Relaxed structures: P63/mmc Co(10-11) on Pna21 ZnCl2(100)

4 cells of Co(10-11) on 1 of ZnCl2(100), with [01-1-1] along [001]; the film is strained by +4.6% and −2.6% in the plane and −1.1% along its normal. The learned potential PET-MAD placed the film on the substrate, for up to three pairs of terminations. DFT then relaxed up to 6 Å on each side of the interface, with the rest of the substrate held and the rest of the film rigid, and the same atoms of each slab alone.

The interface (24 Cl, 56 Co and 12 Zn atoms), relaxed in r2SCAN+rVV10:
92
Lattice="6.0558 0 0 0 7.5307 0 0 0 44.8" pbc="T T F"
Cl 0.746 0.557 7.105
Cl 0.758 4.415 7.141
Zn 2.848 4.453 7.839
Cl 3.817 2.491 7.922
Zn 0.098 2.361 8.045
Cl 3.813 6.365 8.31
Cl 0.699 2.779 10.259
Zn 3.049 6.632 10.45
Cl 0.783 6.559 10.53
Cl 3.819 0.979 11.403
Cl 3.773 4.709 11.45
Zn 0.059 0.975 11.459
Cl 0.754 0.96 13.616
Zn 3.016 4.705 13.587
Cl 0.743 4.718 13.662
Cl 3.771 2.813 14.591
Cl 3.781 6.571 14.637
Zn 6.044 2.826 14.666
Cl 0.754 2.805 16.8
Cl 0.743 6.578 16.846
Zn 3.016 6.591 16.771
Zn 6.044 0.939 17.85
Cl 3.771 0.953 17.775
Cl 3.781 4.725 17.821
Cl 0.712 4.723 19.932
Zn 2.983 4.688 19.942
Cl 0.741 0.889 19.97
Cl 3.775 2.78 20.888
Zn 6.025 2.809 20.899
Cl 3.693 6.503 21.101
Cl 1.025 2.817 22.893
Zn 3.143 6.399 23.306
Cl 3.955 0.932 23.918
Cl 0.954 6.327 23.93
Cl 4.05 4.519 24.234
Zn 0.325 1.669 24.69
Co 2.871 3.541 26.246
Co 1.389 5.394 26.239
Co 4.424 1.646 26.323
Co 6.025 7.311 26.383
Co 4.721 5.14 26.493
Co 0.247 3.279 26.619
Co 3.218 7.084 26.608
Co 1.781 1.462 26.689
Co 4.447 3.387 28.147
Co 2.922 5.244 28.121
Co 5.966 1.5 28.209
Co 1.447 7.141 28.218
Co 0.321 4.951 28.362
Co 4.849 6.784 28.389
Co 3.392 1.179 28.453
Co 1.865 3.059 28.459
Co 1.517 1.241 30.035
Co 6.052 3.14 30.014
Co 4.54 5 30.013
Co 3.033 6.876 30.033
Co 4.971 0.856 30.337
Co 3.465 2.753 30.338
Co 1.94 4.644 30.318
Co 0.415 6.507 30.322
Co 3.069 0.948 31.896
Co 1.555 2.831 31.896
Co 0.041 4.713 31.896
Co 4.583 6.596 31.896
Co 0.559 0.582 32.207
Co 5.101 2.464 32.207
Co 3.587 4.347 32.207
Co 2.073 6.23 32.207
Co 4.665 0.632 33.76
Co 3.151 2.515 33.76
Co 1.637 4.398 33.76
Co 0.123 6.28 33.76
Co 2.155 0.266 34.07
Co 0.641 2.149 34.07
Co 5.183 4.032 34.07
Co 3.669 5.914 34.07
Co 0.205 0.317 35.623
Co 4.747 2.2 35.623
Co 3.233 4.082 35.623
Co 1.719 5.965 35.623
Co 2.237 1.833 35.934
Co 0.723 3.716 35.934
Co 5.265 5.599 35.934
Co 3.751 7.481 35.934
Co 1.8 0.002 37.487
Co 0.286 1.884 37.487
Co 4.828 3.767 37.487
Co 3.314 5.65 37.487
Co 3.833 1.518 37.797
Co 2.319 3.401 37.797
Co 0.805 5.283 37.797
Co 5.347 7.166 37.797

The slab of Pna21 ZnCl2(100) alone (24 Cl and 12 Zn atoms), relaxed in r2SCAN+rVV10:
36
Lattice="6.0558 0 0 0 7.5307 0 0 0 30.24" pbc="T T F"
Cl 0.746 0.557 6.507
Cl 0.758 4.415 6.543
Zn 2.848 4.453 7.241
Cl 3.817 2.491 7.324
Zn 0.098 2.361 7.447
Cl 3.813 6.365 7.713
Cl 0.699 2.779 9.662
Cl 0.783 6.559 9.932
Zn 3.049 6.632 9.852
Cl 3.819 0.979 10.805
Zn 0.059 0.975 10.861
Cl 3.773 4.709 10.852
Cl 0.754 0.96 13.019
Zn 3.016 4.705 12.989
Cl 0.743 4.718 13.065
Cl 3.771 2.813 13.993
Cl 3.781 6.571 14.039
Zn 6.044 2.826 14.068
Cl 0.754 2.805 16.202
Cl 0.743 6.578 16.248
Zn 3.016 6.591 16.173
Cl 3.771 0.953 17.177
Cl 3.781 4.725 17.223
Zn 6.044 0.939 17.252
Cl 0.756 0.948 19.384
Cl 0.798 4.75 19.435
Zn 3.094 4.747 19.388
Cl 3.82 2.797 20.31
Zn 0.031 2.871 20.39
Cl 3.739 6.549 20.579
Cl 0.803 2.603 22.525
Zn 3.137 6.137 22.797
Cl 0.802 6.259 22.911
Zn 5.89 0.69 22.995
Cl 3.804 0.658 23.7
Cl 3.792 4.332 23.733

The strained slab of P63/mmc Co(10-11) alone (56 Co atoms), relaxed in r2SCAN+rVV10:
56
Lattice="6.0558 0 0 0 7.5307 0 0 0 25.6" pbc="T T F"
Co 4.309 1.767 7.089
Co 2.795 3.65 7.089
Co 1.281 5.532 7.089
Co 5.823 7.415 7.089
Co 1.74 1.312 7.31
Co 0.226 3.195 7.31
Co 4.768 5.077 7.31
Co 3.254 6.96 7.31
Co 5.96 1.453 8.917
Co 4.446 3.336 8.917
Co 2.932 5.218 8.917
Co 1.418 7.101 8.917
Co 3.377 1.067 9.163
Co 1.863 2.95 9.163
Co 0.349 4.832 9.163
Co 4.891 6.715 9.163
Co 1.499 1.157 10.775
Co 6.041 3.04 10.775
Co 4.527 4.922 10.775
Co 3.013 6.805 10.775
Co 4.977 0.76 11.07
Co 3.463 2.643 11.07
Co 1.949 4.526 11.07
Co 0.435 6.408 11.07
Co 3.059 0.832 12.645
Co 1.545 2.714 12.645
Co 0.031 4.597 12.645
Co 4.573 6.479 12.645
Co 0.549 0.465 12.955
Co 5.091 2.348 12.955
Co 3.577 4.231 12.955
Co 2.063 6.113 12.955
Co 4.654 0.516 14.508
Co 3.14 2.399 14.508
Co 1.627 4.281 14.508
Co 0.113 6.164 14.508
Co 2.145 0.15 14.819
Co 0.631 2.032 14.819
Co 5.173 3.915 14.819
Co 3.659 5.798 14.819
Co 0.194 0.201 16.372
Co 4.736 2.083 16.372
Co 3.222 3.966 16.372
Co 1.708 5.849 16.372
Co 2.227 1.717 16.682
Co 0.713 3.6 16.682
Co 5.255 5.482 16.682
Co 3.741 7.365 16.682
Co 0.276 1.768 18.235
Co 4.818 3.651 18.235
Co 3.304 5.533 18.235
Co 1.79 7.416 18.235
Co 3.822 1.401 18.546
Co 2.309 3.284 18.546
Co 0.795 5.167 18.546
Co 5.336 7.049 18.546
